Relaxed structures from a DFT study of F on O's site in amorphous Ga-Zn oxide (Ga:Zn = 1:2)

They can include metastable forms and reference structures, such as a clean host or a free molecule. Learned potentials proposed many of the starting structures, and made any amorphous part.

A periodic cell (FGa24O83Zn48, charge +1), relaxed in r2SCAN:
156
Lattice="12.448 0 0 0 12.448 0 0 0 12.448" pbc="T T T"
Zn 6.145 10.438 0.011
Zn 12.286 10.432 0.075
O 6.46 12.406 0.107
Zn 8.932 2.707 0.222
Zn 6.34 4.025 0.179
O 10.707 5.93 0.31
Zn 9.258 8.877 0.251
O 11.421 12.148 0.252
Ga 8.33 12.224 0.259
Ga 11.678 4.383 0.351
Ga 8.87 5.817 0.385
Zn 4.946 7.426 0.447
O 10.79 2.841 0.685
O 3.091 12.385 0.691
Zn 11.846 7.418 0.76
O 3.046 7.531 0.804
Ga 2.518 1.672 0.858
Zn 12.05 1.423 0.959
O 7.093 2.498 0.991
O 4.106 2.527 1.209
F 5.755 5.703 1.228
Zn 5.548 1.178 1.33
O 5.77 8.991 1.262
O 0.624 4.814 1.43
Zn 2.21 10.798 1.421
O 8.983 11.968 1.918
O 8.981 8.634 2.134
O 0.374 10.758 2.108
O 1.232 1.975 2.207
O 8.617 5.293 2.157
Zn 10.874 11.582 2.232
O 12.37 7.885 2.547
Zn 2.65 6.783 2.578
Zn 7.176 8.475 2.586
Ga 4.76 9.523 2.793
Zn 7.332 2.445 2.931
Ga 1.046 3.892 2.931
O 3.403 10.659 2.885
Zn 6.894 5.357 2.961
O 6.353 0.729 3.111
Zn 4.217 3.295 3.057
O 9.17 2.561 3.235
O 2.783 4.662 3.164
O 11.475 0.755 3.264
O 4.261 7.813 3.347
Zn 7.645 11.734 3.273
Zn 9.765 4.384 3.439
Ga 0.104 9.518 3.417
O 6.39 10.191 3.467
O 6.048 3.783 3.679
Ga 0.734 1.121 3.813
Ga 9.619 8.76 3.8
O 10.825 10.202 3.792
O 11.719 4.555 3.93
Zn 11.985 6.477 3.87
O 6.973 7.018 4
Zn 3.446 12.162 4.053
Ga 10.023 1.355 4.239
O 3.89 1.734 4.274
O 1.587 6.732 4.365
O 1.121 2.793 4.601
O 10.282 7.254 4.612
O 1.602 12.29 4.688
Ga 5.304 7.35 4.809
O 8.991 12.37 4.832
Zn 5.637 1.004 4.902
Zn 2.791 5.347 5
O 8.472 9.444 5.109
O 0.737 9.471 5.158
O 8.523 4.555 5.254
Zn 8.488 6.504 5.281
Zn 6.543 10.232 5.421
O 4.633 5.834 5.528
Zn 9.921 10.807 5.496
O 4.75 11.751 5.517
Zn 12.08 3.563 5.609
Zn 6.756 3.712 5.552
Zn 2.753 2.389 5.711
O 10.657 2.189 5.763
Ga 1.198 7.82 5.833
O 5.419 8.752 5.924
O 6.933 1.742 6.124
Zn 0.968 11.239 6.176
Zn 8.305 0.446 6.63
Zn 9.525 3.555 6.626
O 2.853 4.212 6.621
O 12.277 6.854 6.58
Zn 10.686 7.897 6.611
O 8.788 7.303 7.022
O 2.556 7.879 7.049
Zn 3.938 9.28 6.972
O 7.413 11.088 7.026
Ga 3.744 12.174 7.005
O 10.335 9.794 7.099
O 2.727 1.227 7.217
Ga 4.495 5.042 7.191
O 5.852 3.883 7.289
Zn 8.311 9.196 7.345
O 2.567 10.739 7.271
O 11.97 12.121 7.303
O 12.43 3.058 7.45
Ga 11.417 1.469 7.773
O 9.503 1.363 7.914
Zn 6.045 2.062 7.906
O 10.13 4.771 7.919
Zn 1.637 3.82 8.073
O 5.088 0.335 8.201
Zn 11.83 5.745 8.181
Ga 11.289 10.735 8.381
Ga 6.179 11.28 8.407
Ga 9.161 6.234 8.519
O 5.021 9.9 8.481
O 4.099 6.081 8.626
Ga 2.518 7.027 8.65
O 1.218 5.717 8.975
O 10.701 7.096 9.132
Zn 2.945 1.125 9.15
O 0.053 9.639 9.198
Zn 1.859 10.275 9.175
O 7.947 9.036 9.317
O 7.618 5.894 9.377
Zn 8.631 1.147 9.579
O 7.031 2.257 9.611
O 11.774 1.436 9.694
O 2.163 2.856 9.659
O 10.133 11.292 9.736
O 7.279 11.924 9.758
Zn 7.254 4.15 10.035
O 2.69 8.364 9.974
O 2.328 11.931 9.963
Zn 4.628 9.06 10.122
Ga 8.498 10.537 10.144
Zn 11.625 8.236 10.324
Zn 7.327 7.492 10.449
Ga 0.56 2.492 10.533
Zn 4.596 5.83 10.502
Zn 6.112 0.929 10.779
Zn 10.893 0.249 10.945
O 4.201 1.275 10.877
Ga 1.264 5.469 10.898
Zn 3.718 3.242 11.048
O 5.455 4.167 10.952
O 12.397 4.194 11.046
O 5.403 7.516 11.004
O 2.958 5.064 11.319
O 4.61 10.546 11.356
Ga 3.462 11.965 11.378
O 9.068 0.995 11.517
O 0.639 7.128 11.512
O 8.242 4.369 11.841
Ga 2.116 8.236 11.83
O 8.219 10.442 11.988
O 1.137 1.769 12.095
O 11.106 8.947 12.104
O 8.169 7.368 12.184
O 1.681 9.964 12.172

A periodic cell (FGa24O83Zn48, charge +1), relaxed in HSE06:
156
Lattice="12.448 0 0 0 12.448 0 0 0 12.448" pbc="T T T"
Zn 6.132 10.443 0.01
Zn 12.293 10.424 0.104
O 6.456 12.409 0.096
Zn 8.936 2.704 0.203
Zn 6.35 4.037 0.17
Zn 9.248 8.872 0.243
Ga 11.683 4.383 0.349
O 10.71 5.922 0.327
Ga 8.318 12.219 0.255
O 11.442 12.151 0.27
Ga 8.877 5.814 0.377
Zn 4.952 7.436 0.45
O 10.795 2.844 0.672
O 3.079 12.386 0.675
Zn 11.845 7.415 0.763
O 3.049 7.514 0.797
Zn 12.062 1.435 0.942
Ga 2.517 1.666 0.871
O 7.094 2.5 0.975
O 4.097 2.518 1.22
F 5.76 5.705 1.224
Zn 5.556 1.185 1.323
O 5.762 9.003 1.272
O 0.622 4.794 1.435
Zn 2.218 10.799 1.421
O 8.977 11.96 1.906
O 8.613 5.292 2.143
O 8.972 8.617 2.123
O 0.387 10.76 2.121
O 1.221 1.96 2.21
Zn 10.875 11.603 2.24
Zn 2.656 6.768 2.574
O 12.365 7.888 2.554
Zn 7.174 8.5 2.604
Ga 4.761 9.528 2.803
Zn 7.33 2.457 2.911
Ga 1.035 3.883 2.937
O 3.422 10.678 2.875
Zn 6.901 5.364 2.964
O 6.354 0.743 3.107
Zn 4.212 3.292 3.062
O 9.166 2.567 3.231
O 2.767 4.658 3.173
O 11.463 0.748 3.311
O 4.246 7.825 3.349
Zn 7.641 11.751 3.264
Zn 9.768 4.386 3.419
Ga 0.109 9.518 3.418
O 6.388 10.202 3.471
O 6.047 3.788 3.67
Ga 0.73 1.108 3.81
Ga 9.642 8.751 3.766
O 10.829 10.194 3.779
O 11.726 4.548 3.933
Zn 11.997 6.472 3.88
O 6.946 7.027 3.994
Zn 3.449 12.157 4.073
Ga 10.002 1.368 4.25
O 3.894 1.742 4.286
O 1.582 6.742 4.38
O 1.119 2.776 4.593
O 10.284 7.252 4.597
O 1.608 12.3 4.697
Ga 5.281 7.346 4.803
O 8.985 12.371 4.827
Zn 5.642 1.004 4.9
Zn 2.774 5.346 5.005
O 8.485 9.41 5.074
O 8.486 4.608 5.223
O 0.742 9.48 5.155
Zn 8.463 6.558 5.276
Zn 6.568 10.192 5.42
Zn 6.744 3.715 5.544
O 4.613 5.838 5.529
Zn 9.896 10.791 5.469
O 4.753 11.76 5.525
Zn 12.079 3.506 5.603
Zn 2.748 2.376 5.717
O 10.584 2.231 5.769
Ga 1.203 7.838 5.839
O 5.406 8.745 5.91
O 6.944 1.745 6.121
Zn 0.987 11.247 6.187
Zn 8.317 0.449 6.628
Zn 9.539 3.671 6.56
O 2.834 4.209 6.622
O 12.272 6.902 6.59
Zn 10.672 7.923 6.561
O 8.8 7.316 7.028
Zn 3.946 9.276 6.982
O 7.426 11.063 7.019
Ga 3.768 12.173 7.018
O 2.551 7.887 7.059
O 10.327 9.813 7.091
O 2.758 1.224 7.228
Ga 4.476 5.034 7.182
O 5.824 3.874 7.27
O 2.586 10.746 7.28
O 12.002 12.114 7.334
O 12.432 3 7.445
Zn 8.331 9.2 7.385
Ga 11.42 1.443 7.822
O 9.541 1.236 7.946
Zn 6.056 2.06 7.898
O 10.15 4.802 7.907
Zn 1.613 3.817 8.071
O 5.117 0.318 8.2
Zn 11.83 5.819 8.195
Ga 11.285 10.732 8.381
Ga 6.197 11.262 8.397
Ga 9.171 6.248 8.523
O 5.044 9.884 8.481
O 4.09 6.073 8.614
Ga 2.52 7.027 8.651
O 1.217 5.723 8.973
Zn 2.906 1.122 9.158
O 10.684 7.098 9.183
O 0.051 9.631 9.183
Zn 1.849 10.28 9.171
O 7.949 9.038 9.336
O 7.626 5.888 9.359
Zn 8.627 1.131 9.586
O 7.043 2.253 9.6
O 11.777 1.434 9.731
O 2.148 2.859 9.659
O 10.156 11.245 9.771
O 7.287 11.909 9.752
Zn 7.257 4.15 10.034
O 2.693 8.352 9.98
O 2.316 11.928 9.974
Zn 4.623 9.061 10.125
Ga 8.503 10.535 10.157
Zn 11.629 8.257 10.339
Zn 7.322 7.478 10.443
Ga 0.557 2.503 10.547
Zn 4.596 5.829 10.489
Zn 6.104 0.918 10.752
O 4.196 1.273 10.864
O 5.457 4.166 10.945
Ga 1.264 5.474 10.893
Zn 10.892 0.225 10.959
Zn 3.717 3.247 11.03
O 12.4 4.203 11.048
O 5.401 7.512 11.005
O 2.954 5.068 11.3
O 4.608 10.556 11.346
Ga 3.463 11.972 11.371
O 9.071 0.978 11.522
O 0.645 7.125 11.516
O 8.249 4.369 11.833
Ga 2.119 8.226 11.833
O 8.208 10.44 11.991
O 1.153 1.8 12.103
O 11.107 8.948 12.124
O 8.184 7.355 12.164
O 1.681 9.944 12.186

A periodic cell (FGa24O83Zn48, charge -1), relaxed in r2SCAN:
156
Lattice="12.448 0 0 0 12.448 0 0 0 12.448" pbc="T T T"
Zn 6.167 10.434 0.063
Zn 8.884 2.683 0.234
Ga 11.681 4.477 0.238
Zn 12.268 10.446 0.173
O 6.51 12.385 0.175
Ga 8.936 5.814 0.333
Zn 9.361 8.908 0.306
Ga 8.382 12.216 0.331
Zn 6.409 4.191 0.354
Zn 4.836 7.506 0.418
O 11.353 12.166 0.365
O 3.218 12.258 0.681
Zn 11.983 7.267 0.815
O 2.972 7.601 0.79
O 10.716 3.057 0.889
O 7.058 2.505 0.957
O 4.019 2.572 1.026
Ga 2.465 1.473 1.149
Zn 11.937 1.491 1.079
F 5.956 5.973 1.184
Zn 5.519 1.223 1.306
O 5.847 8.959 1.264
O 0.452 5.229 1.382
Zn 2.293 10.67 1.38
Zn 7.259 7.685 1.978
O 9.01 12.035 2
O 0.917 2.423 2.113
O 8.848 5.39 2.148
O 8.862 8.702 2.132
O 0.425 10.734 2.131
Zn 10.916 11.636 2.353
Zn 2.692 6.845 2.591
O 12.291 7.878 2.612
Zn 10.146 4.081 2.781
Ga 0.967 4.15 2.817
Ga 4.931 9.462 2.847
O 3.335 10.295 2.905
O 2.856 1.138 3.006
Zn 7.182 2.68 2.96
Zn 3.908 3.066 2.997
O 6.303 0.921 3.121
O 2.75 4.723 3.057
O 9.12 2.515 3.16
O 4.393 7.692 3.242
O 11.601 0.835 3.288
Zn 7.58 11.879 3.261
Zn 7.288 4.994 3.363
Ga 0.074 9.512 3.441
O 6.293 10.475 3.538
Ga 1.025 1.262 3.749
Ga 9.493 8.779 3.779
O 10.782 10.188 3.795
O 11.798 4.533 3.852
O 7.052 6.911 3.899
Zn 11.895 6.491 3.957
Zn 3.222 11.876 3.959
Ga 10.061 1.382 4.197
O 1.631 6.726 4.357
O 10.219 7.305 4.642
O 1.322 2.865 4.703
Ga 5.395 7.242 4.718
O 4.584 2.793 4.795
O 1.477 12.278 4.803
O 9.039 12.402 4.846
Zn 5.579 1.036 4.912
Zn 2.846 5.293 4.951
O 0.682 9.442 5.192
O 8.473 9.43 5.176
Zn 8.457 6.569 5.343
O 8.073 4.672 5.409
Zn 6.626 10.149 5.392
O 4.518 11.955 5.423
Zn 6.356 3.647 5.535
O 4.697 5.776 5.542
Zn 9.907 10.811 5.508
Zn 12.159 3.38 5.595
O 10.528 2.341 5.704
Zn 2.939 2.575 5.814
Ga 1.218 7.794 5.815
O 5.359 8.735 5.757
O 6.918 1.709 6.212
Zn 0.891 11.204 6.219
Zn 9.415 3.75 6.388
O 12.253 6.841 6.511
Zn 8.344 0.488 6.629
Zn 10.68 7.933 6.602
O 2.76 4.406 6.743
Zn 3.949 9.285 6.913
O 7.396 11.07 7.029
Ga 3.605 12.258 6.969
O 8.783 7.355 7.087
O 2.548 7.892 7.053
O 10.334 9.82 7.135
O 2.737 1.385 7.289
Ga 4.455 5.085 7.261
O 2.565 10.74 7.275
Zn 8.315 9.233 7.43
O 12.024 12.097 7.442
O 12.419 2.972 7.505
O 5.739 3.865 7.462
O 10.136 4.814 7.789
Ga 11.466 1.422 7.941
O 9.602 1.171 7.981
Zn 6.04 2.038 7.959
Zn 1.639 3.681 8.147
Zn 11.861 5.734 8.123
O 5.027 0.302 8.175
O 5.096 9.812 8.41
Ga 6.145 11.284 8.39
Ga 9.193 6.233 8.529
Ga 11.292 10.707 8.451
O 4.139 6.188 8.673
Ga 2.508 7.04 8.654
O 1.229 5.705 8.989
O 10.751 7.07 9.128
Zn 3.175 1.197 9.207
O 0.074 9.603 9.228
Zn 1.854 10.321 9.192
O 7.986 9.005 9.407
O 7.706 5.895 9.486
Zn 8.657 1.122 9.596
O 7.078 2.243 9.647
O 11.828 1.392 9.832
O 2.234 2.832 9.782
O 10.16 11.233 9.835
O 7.274 11.904 9.755
O 2.426 11.966 9.926
O 2.699 8.394 9.957
Zn 7.231 4.141 10.084
Zn 4.654 9.037 10.072
Ga 8.49 10.538 10.197
Zn 11.65 8.18 10.373
Zn 4.607 5.786 10.523
Zn 7.325 7.486 10.536
Ga 0.72 2.314 10.686
Zn 6.214 0.923 10.861
O 4.319 1.248 10.905
Ga 1.331 5.413 10.883
Zn 10.912 0.195 11.022
O 5.401 7.51 11.006
O 0.081 4.061 11.097
O 5.514 4.196 11.095
O 4.707 10.534 11.293
Zn 3.827 3.199 11.45
O 3.001 5.054 11.402
Ga 3.537 11.954 11.362
O 0.668 7.083 11.459
O 9.089 1 11.56
Ga 2.076 8.261 11.774
O 8.273 4.367 11.86
O 8.278 10.45 12.04
O 1.64 9.987 12.11
O 1.147 1.481 12.231
O 11.179 8.901 12.165
O 10.711 6.008 12.421
O 8.103 7.401 12.358

A periodic cell (FGa24O83Zn48, charge -1), relaxed in HSE06:
156
Lattice="12.448 0 0 0 12.448 0 0 0 12.448" pbc="T T T"
Zn 6.166 10.43 0.059
Zn 8.888 2.683 0.229
Ga 11.677 4.483 0.223
Zn 12.275 10.433 0.19
O 6.507 12.379 0.166
Ga 8.935 5.817 0.338
Zn 9.35 8.905 0.299
Ga 8.371 12.214 0.326
Zn 6.412 4.189 0.355
Zn 4.847 7.509 0.417
O 11.371 12.164 0.377
O 3.206 12.266 0.67
Zn 11.982 7.264 0.817
O 2.981 7.587 0.783
O 7.054 2.49 0.93
O 10.724 3.064 0.868
O 4.013 2.572 1.028
Zn 11.938 1.5 1.088
Ga 2.465 1.476 1.152
F 5.949 5.968 1.187
Zn 5.519 1.22 1.3
O 5.846 8.962 1.273
O 0.455 5.224 1.36
Zn 2.296 10.676 1.379
Zn 7.26 7.697 1.993
O 9.004 12.017 1.986
O 0.917 2.426 2.124
O 8.844 5.395 2.146
O 8.875 8.684 2.129
O 0.432 10.723 2.137
Zn 10.917 11.64 2.356
Zn 2.701 6.839 2.592
O 12.291 7.877 2.616
Zn 10.14 4.082 2.774
Ga 0.953 4.156 2.799
Zn 7.189 2.668 2.936
Ga 4.933 9.467 2.854
O 3.353 10.312 2.894
O 2.848 1.137 2.998
Zn 3.899 3.081 2.998
O 6.297 0.915 3.114
O 9.128 2.497 3.108
O 2.728 4.728 3.062
Zn 7.574 11.88 3.25
O 11.601 0.838 3.289
O 4.383 7.707 3.255
Zn 7.274 5.002 3.362
Ga 0.077 9.508 3.442
O 6.303 10.463 3.545
Ga 1.028 1.266 3.747
O 11.802 4.536 3.832
Ga 9.511 8.77 3.766
O 10.787 10.18 3.788
O 7.034 6.921 3.904
Zn 11.904 6.489 3.962
Zn 3.215 11.879 3.965
Ga 10.054 1.391 4.178
O 1.625 6.734 4.372
O 10.218 7.297 4.635
O 1.321 2.854 4.711
Ga 5.379 7.24 4.721
O 4.571 2.795 4.796
O 1.47 12.284 4.798
O 9.05 12.408 4.841
Zn 5.575 1.05 4.904
Zn 2.823 5.291 4.958
O 0.687 9.447 5.188
O 8.492 9.408 5.164
Zn 8.441 6.588 5.345
O 8.056 4.692 5.413
Zn 6.649 10.111 5.39
O 4.511 11.975 5.422
Zn 6.35 3.647 5.548
O 4.673 5.784 5.545
Zn 9.898 10.803 5.492
Zn 12.154 3.336 5.592
O 10.488 2.382 5.662
Zn 2.934 2.565 5.822
Ga 1.22 7.809 5.822
O 5.361 8.724 5.765
O 6.919 1.71 6.212
Zn 0.91 11.214 6.223
Zn 9.409 3.786 6.389
O 12.252 6.876 6.522
Zn 8.355 0.501 6.615
Zn 10.666 7.947 6.57
O 2.747 4.398 6.747
Zn 3.959 9.277 6.929
O 7.41 11.058 7.023
Ga 3.625 12.256 6.978
O 8.791 7.358 7.093
O 2.541 7.901 7.064
O 10.335 9.831 7.132
O 2.756 1.375 7.298
Ga 4.438 5.08 7.254
O 2.58 10.747 7.281
O 12.417 2.928 7.502
O 5.715 3.862 7.461
Zn 8.332 9.234 7.455
O 12.044 12.087 7.468
O 10.149 4.831 7.789
O 9.623 1.153 7.98
Ga 11.482 1.396 7.98
Zn 6.044 2.04 7.957
Zn 1.621 3.673 8.148
Zn 11.858 5.785 8.135
O 5.044 0.292 8.174
O 5.111 9.813 8.415
Ga 6.161 11.28 8.377
Ga 9.2 6.237 8.532
Ga 11.29 10.7 8.454
O 4.13 6.181 8.663
Ga 2.508 7.039 8.656
O 1.228 5.711 8.989
Zn 3.152 1.192 9.217
O 10.738 7.071 9.163
O 0.07 9.606 9.234
Zn 1.849 10.326 9.191
O 7.99 9.013 9.419
O 7.715 5.891 9.48
Zn 8.663 1.121 9.589
O 7.091 2.244 9.639
O 7.282 11.903 9.744
O 2.217 2.826 9.782
O 10.163 11.226 9.838
O 11.828 1.388 9.86
O 2.426 11.962 9.941
O 2.702 8.385 9.962
Zn 7.236 4.142 10.096
Zn 4.651 9.04 10.074
Ga 8.491 10.545 10.199
Zn 11.657 8.187 10.387
Zn 4.606 5.784 10.511
Zn 7.325 7.477 10.532
Ga 0.714 2.324 10.699
Zn 6.218 0.923 10.848
O 4.324 1.246 10.899
Ga 1.33 5.414 10.88
Zn 10.909 0.179 11.039
O 5.4 7.507 11.002
O 0.078 4.07 11.088
O 5.516 4.199 11.096
O 4.702 10.532 11.298
O 2.998 5.052 11.384
Ga 3.547 11.959 11.362
Zn 3.833 3.203 11.456
O 0.677 7.081 11.461
O 9.089 0.99 11.561
Ga 2.084 8.253 11.777
O 8.275 4.37 11.868
O 8.275 10.453 12.035
O 1.641 9.968 12.12
O 1.147 1.512 12.245
O 11.176 8.899 12.178
O 10.705 6.008 12.428
O 8.102 7.395 12.354

A periodic cell (Ga24O84Zn48), relaxed in r2SCAN:
156
Lattice="12.448 0 0 0 12.448 0 0 0 12.448" pbc="T T T"
Zn 8.911 2.752 0.143
Zn 12.233 10.427 0.095
Zn 6.089 10.664 0.061
O 6.566 0.15 0.188
Ga 9.046 5.824 0.186
Ga 11.706 4.413 0.262
Zn 9.448 8.986 0.288
O 11.343 12.171 0.273
Ga 8.439 12.292 0.298
Zn 6.517 4.41 0.362
Zn 4.82 7.294 0.557
O 3.094 12.23 0.645
Zn 12.034 7.192 0.845
O 2.964 7.603 0.832
Zn 11.97 1.464 1.031
O 4.061 2.545 1.046
O 10.695 3.034 1
Ga 2.454 1.465 1.098
O 5.706 9.108 1.093
O 7.235 2.812 1.234
O 6.21 6.074 1.33
Zn 7.197 7.831 1.328
Zn 5.722 1.469 1.399
O 0.427 5.189 1.424
Zn 2.211 10.678 1.447
O 9.002 5.311 1.997
O 8.717 8.682 2.041
O 9.045 12.237 1.992
O 0.937 2.422 2.08
O 0.313 10.683 2.107
Zn 10.895 11.627 2.325
O 12.306 7.792 2.645
Zn 2.699 7.017 2.668
Zn 10.232 4.078 2.829
Ga 4.949 9.5 2.767
Ga 0.972 4.142 2.872
Zn 7.31 5.585 2.927
O 3.323 10.285 2.921
O 2.845 1.11 2.966
Zn 3.717 3.014 2.976
Zn 7.68 2.592 3.125
O 2.748 4.741 3.106
O 6.497 1.046 3.201
O 4.544 7.71 3.208
O 11.672 0.785 3.279
Zn 7.655 11.877 3.259
Ga 12.365 9.458 3.413
O 6.265 10.582 3.451
O 10.611 10.08 3.687
Ga 1.058 1.258 3.767
Ga 9.162 8.685 3.767
O 11.823 4.573 3.921
Zn 3.294 11.886 3.955
O 9.433 2.733 4.059
Zn 11.816 6.523 4.069
O 7.212 7.019 4.239
O 7.218 4.149 4.252
O 1.771 6.868 4.391
Ga 10.415 1.243 4.548
O 10.068 7.284 4.589
O 4.454 2.743 4.744
O 1.28 2.903 4.671
Ga 5.478 7.357 4.765
Zn 5.67 1.168 4.938
O 1.587 12.325 4.864
O 9.145 12.392 4.907
Zn 2.839 5.372 4.968
O 8.334 9.567 5.143
O 0.587 9.501 5.153
Zn 5.727 4.05 5.383
Zn 6.47 10.31 5.351
Zn 9.927 10.707 5.447
O 4.624 12.053 5.405
Zn 8.508 6.31 5.478
O 4.743 5.851 5.584
Zn 12.133 3.562 5.667
O 5.271 8.857 5.748
Zn 2.823 2.62 5.842
Zn 8.4 3.35 5.808
Ga 1.219 7.904 5.81
O 11.331 1.778 6.057
O 7.134 1.835 6.208
Zn 0.901 11.203 6.195
O 12.188 6.924 6.33
Zn 10.574 7.951 6.501
Zn 8.261 0.294 6.652
O 2.795 4.481 6.726
O 9.06 4.878 6.731
Ga 3.606 12.297 6.912
Zn 3.926 9.317 6.985
O 7.256 11.083 7.049
O 8.712 7.465 7.078
O 2.499 7.95 7.106
O 10.253 9.788 7.129
O 2.689 1.385 7.255
O 2.588 10.776 7.265
O 5.652 3.904 7.373
Ga 4.409 5.201 7.362
Zn 8.19 9.288 7.393
O 12.271 3.953 7.504
O 12.101 11.858 7.565
Ga 11.323 1.107 7.796
Zn 6.051 2.097 7.884
O 9.497 0.934 7.995
Zn 11.989 5.768 7.965
O 5.027 0.359 8.141
Zn 1.6 3.924 8.158
Ga 9.036 6.068 8.248
O 5.082 9.777 8.482
Ga 11.271 10.488 8.498
Ga 6.06 11.289 8.473
O 4.174 6.31 8.748
Ga 2.535 7.181 8.747
O 10.664 6.673 9.009
O 1.305 5.859 9.08
Zn 3.091 1.231 9.162
O 0.059 9.341 9.203
Zn 1.773 10.313 9.179
O 7.625 5.844 9.351
O 7.935 9.058 9.391
Zn 8.57 1.134 9.595
O 11.797 1.438 9.633
O 6.998 2.247 9.615
O 2.164 2.889 9.654
O 7.251 11.92 9.784
O 10.199 11.139 9.88
O 2.294 11.996 9.886
Zn 7.191 4.13 10.049
O 2.743 8.504 10.041
Zn 4.705 9.071 10.208
Ga 8.478 10.55 10.219
Zn 11.599 7.873 10.337
Zn 7.316 7.469 10.384
Ga 0.687 2.328 10.57
Zn 4.617 5.803 10.592
Zn 6.081 0.899 10.797
Zn 10.941 0.224 10.908
O 4.202 1.296 10.875
Ga 1.362 5.391 10.921
O 0.087 4.046 11.103
O 5.433 7.505 11.097
O 4.776 10.778 11.139
O 5.549 4.207 11.156
Ga 3.396 11.984 11.325
O 3.03 5.004 11.445
O 9.13 1.079 11.518
Zn 3.872 3.198 11.5
O 0.708 7.058 11.502
O 8.344 4.383 11.722
Ga 2.069 8.287 11.82
O 1.124 1.528 12.145
O 8.294 7.431 12.113
O 11.215 8.825 12.101
O 1.637 10.01 12.136
O 8.285 10.527 12.075
O 10.817 5.972 12.306
